Relaxed structures from a DFT study of S on Ge's site next to interstitial H in Ge (Fd-3m); at the measured lattice

They can include metastable forms, forms that only their symmetry keeps from distorting, and reference structures, such as a clean host or a free molecule. Many lattices were held, and may come from another functional. Learned potentials proposed many of the starting structures, and made any amorphous part.

A supercell with the defect (215 Ge, 1 H and 1 S atoms, charge +1), relaxed in r2SCAN:
217
Lattice="-16.9712 0.0001 0 -0.0001 16.9732 0 0 0 -16.9735" pbc="T T T"
Ge -16.265 0.709 -16.262
Ge -10.611 0.703 -16.266
Ge -4.954 0.694 -16.274
Ge -13.442 3.533 -16.267
Ge -7.787 3.527 -16.271
Ge -2.127 3.51 -16.291
Ge -4.966 6.349 -16.288
Ge -16.269 6.363 -16.263
Ge -10.62 6.361 -16.274
Ge -13.448 9.193 -16.251
Ge -7.805 9.188 -16.291
Ge -2.128 9.187 -16.272
Ge -16.269 12.018 -16.26
Ge -10.605 12.022 -16.263
Ge -4.952 12.018 -16.263
Ge -7.781 14.845 -16.267
Ge -2.122 14.839 -16.25
Ge -13.433 14.854 -16.258
Ge -12.029 2.117 -14.857
Ge -6.373 2.105 -14.861
Ge -0.711 2.122 -14.855
Ge -9.209 4.941 -14.861
Ge -3.559 4.902 -14.903
Ge -14.853 4.95 -14.854
Ge -12.022 7.78 -14.853
Ge -6.413 7.756 -14.903
Ge -0.736 7.76 -14.854
Ge -9.192 10.605 -14.855
Ge -3.555 10.58 -14.854
Ge -12.017 13.436 -14.853
Ge -6.365 13.434 -14.854
Ge -14.85 16.27 -14.853
Ge -9.197 16.258 -14.857
Ge -3.535 16.266 -14.853
Ge -14.869 10.613 -14.829
Ge -0.703 13.417 -14.828
Ge -4.965 3.516 -13.45
Ge -7.799 6.35 -13.45
Ge -2.158 6.298 -13.502
Ge -5.017 9.157 -13.502
Ge -13.44 0.708 -13.433
Ge -7.789 0.695 -13.439
Ge -2.123 0.706 -13.439
Ge -16.269 3.538 -13.438
Ge -10.619 3.526 -13.439
Ge -13.432 6.357 -13.443
Ge -16.285 9.149 -13.419
Ge -10.608 9.192 -13.439
Ge -13.431 12.026 -13.43
Ge -7.777 12.018 -13.439
Ge -2.166 12.001 -13.418
Ge -10.606 14.847 -13.433
Ge -16.261 14.856 -13.43
Ge -4.958 14.855 -13.443
Ge -3.694 7.621 -12.184
Ge -14.852 2.13 -12.023
Ge -9.205 2.109 -12.028
Ge -3.542 2.118 -12.031
Ge -6.413 4.902 -12.045
Ge -0.737 4.948 -12.043
Ge -12.021 4.951 -12.023
Ge -14.825 7.783 -12.019
Ge -9.197 7.773 -12.031
Ge -12.012 10.614 -12.024
Ge -6.367 10.579 -12.043
Ge -0.601 10.714 -12.015
Ge -9.185 13.435 -12.023
Ge -14.798 13.489 -12.027
Ge -3.532 13.462 -12.02
Ge -12.009 16.279 -12.025
Ge -6.364 16.266 -12.023
Ge -0.702 16.276 -12.024
H -2.808 8.511 -11.312
Ge -16.289 6.384 -10.651
Ge -4.931 11.997 -10.652
Ge -16.261 0.713 -10.605
Ge -10.607 0.707 -10.604
Ge -4.953 0.706 -10.609
Ge -7.804 3.51 -10.611
Ge -2.128 3.527 -10.612
Ge -13.449 3.551 -10.608
Ge -5.014 6.301 -10.641
Ge -10.608 6.362 -10.608
Ge -13.421 9.201 -10.6
Ge -7.787 9.187 -10.612
Ge -10.602 12.026 -10.605
Ge -16.182 12.105 -10.579
Ge -7.763 14.838 -10.608
Ge -13.406 14.882 -10.596
Ge -2.114 14.866 -10.6
S -1.545 9.77 -10.033
Ge -12.025 2.135 -9.196
Ge -6.366 2.122 -9.199
Ge -0.708 2.124 -9.195
Ge -9.193 4.948 -9.199
Ge -3.556 4.947 -9.222
Ge -14.873 4.976 -9.192
Ge -12.012 7.78 -9.19
Ge -6.368 7.759 -9.222
Ge -14.819 10.624 -9.181
Ge -9.191 10.607 -9.195
Ge -12.005 13.447 -9.189
Ge -6.339 13.413 -9.192
Ge -0.691 13.468 -9.182
Ge -14.84 16.282 -9.189
Ge -9.179 16.262 -9.196
Ge -3.535 16.275 -9.19
Ge -0.603 7.789 -9.085
Ge -3.527 10.712 -9.084
Ge -13.43 0.72 -7.772
Ge -7.777 0.707 -7.779
Ge -2.12 0.712 -7.774
Ge -16.27 3.54 -7.782
Ge -10.607 3.537 -7.779
Ge -4.954 3.537 -7.781
Ge -13.434 6.371 -7.776
Ge -7.778 6.361 -7.781
Ge -2.167 6.381 -7.799
Ge -4.934 9.148 -7.799
Ge -10.602 9.195 -7.774
Ge -13.415 12.036 -7.765
Ge -7.774 12.017 -7.782
Ge -16.251 14.872 -7.765
Ge -10.594 14.857 -7.772
Ge -4.944 14.853 -7.777
Ge -16.183 9.226 -7.699
Ge -2.088 12.103 -7.699
Ge -14.846 2.136 -6.362
Ge -9.194 2.12 -6.37
Ge -3.535 2.128 -6.368
Ge -6.366 4.948 -6.368
Ge -12.02 4.95 -6.369
Ge -0.704 4.974 -6.386
Ge -9.187 7.78 -6.368
Ge -12.005 10.614 -6.356
Ge -6.34 10.612 -6.386
Ge -14.84 13.447 -6.357
Ge -9.179 13.441 -6.362
Ge -12.015 16.272 -6.364
Ge -6.364 16.267 -6.369
Ge -0.701 16.282 -6.356
Ge -14.8 7.778 -6.317
Ge -3.535 7.78 -6.339
Ge -0.692 10.623 -6.335
Ge -3.536 13.486 -6.318
Ge -4.948 0.706 -4.954
Ge -7.783 3.531 -4.955
Ge -2.123 3.55 -4.961
Ge -10.609 6.367 -4.954
Ge -7.765 9.192 -4.961
Ge -16.259 0.72 -4.944
Ge -10.605 0.709 -4.948
Ge -13.434 3.543 -4.946
Ge -16.263 6.372 -4.946
Ge -4.959 6.356 -4.942
Ge -13.407 9.206 -4.92
Ge -2.115 9.2 -4.935
Ge -16.251 12.036 -4.928
Ge -10.595 12.028 -4.944
Ge -4.943 12.024 -4.946
Ge -13.428 14.859 -4.942
Ge -7.771 14.853 -4.946
Ge -2.11 14.88 -4.92
Ge -12.021 2.123 -3.537
Ge -6.369 2.115 -3.547
Ge -0.706 2.135 -3.54
Ge -9.199 4.946 -3.547
Ge -3.536 4.949 -3.535
Ge -14.853 4.952 -3.535
Ge -12.009 7.778 -3.524
Ge -6.366 7.779 -3.535
Ge -0.703 7.78 -3.528
Ge -14.84 10.615 -3.52
Ge -9.18 10.61 -3.54
Ge -3.535 10.613 -3.528
Ge -12.015 13.44 -3.531
Ge -6.363 13.434 -3.535
Ge -0.701 13.447 -3.52
Ge -14.847 16.272 -3.531
Ge -9.191 16.266 -3.537
Ge -3.538 16.279 -3.524
Ge -13.435 0.709 -2.118
Ge -7.78 0.703 -2.123
Ge -2.119 0.706 -2.119
Ge -16.266 3.539 -2.118
Ge -10.611 3.534 -2.123
Ge -4.956 3.524 -2.132
Ge -13.442 6.368 -2.12
Ge -7.79 6.359 -2.132
Ge -2.124 6.362 -2.121
Ge -16.262 9.195 -2.115
Ge -10.608 9.196 -2.119
Ge -4.953 9.191 -2.121
Ge -13.431 12.029 -2.108
Ge -7.776 12.021 -2.119
Ge -2.12 12.025 -2.115
Ge -4.947 14.846 -2.12
Ge -16.258 14.856 -2.108
Ge -10.605 14.852 -2.118
Ge -14.853 2.122 -0.709
Ge -9.197 2.117 -0.713
Ge -3.542 2.109 -0.721
Ge -12.03 4.947 -0.713
Ge -6.375 4.94 -0.726
Ge -0.711 4.949 -0.707
Ge -14.853 7.781 -0.701
Ge -9.206 7.773 -0.721
Ge -3.543 7.772 -0.712
Ge -12.024 10.61 -0.695
Ge -6.366 10.604 -0.707
Ge -0.709 10.607 -0.705
Ge -14.845 13.442 -0.694
Ge -9.193 13.434 -0.709
Ge -3.534 13.434 -0.701
Ge -12.021 16.266 -0.708
Ge -6.368 16.257 -0.713
Ge -0.705 16.263 -0.695
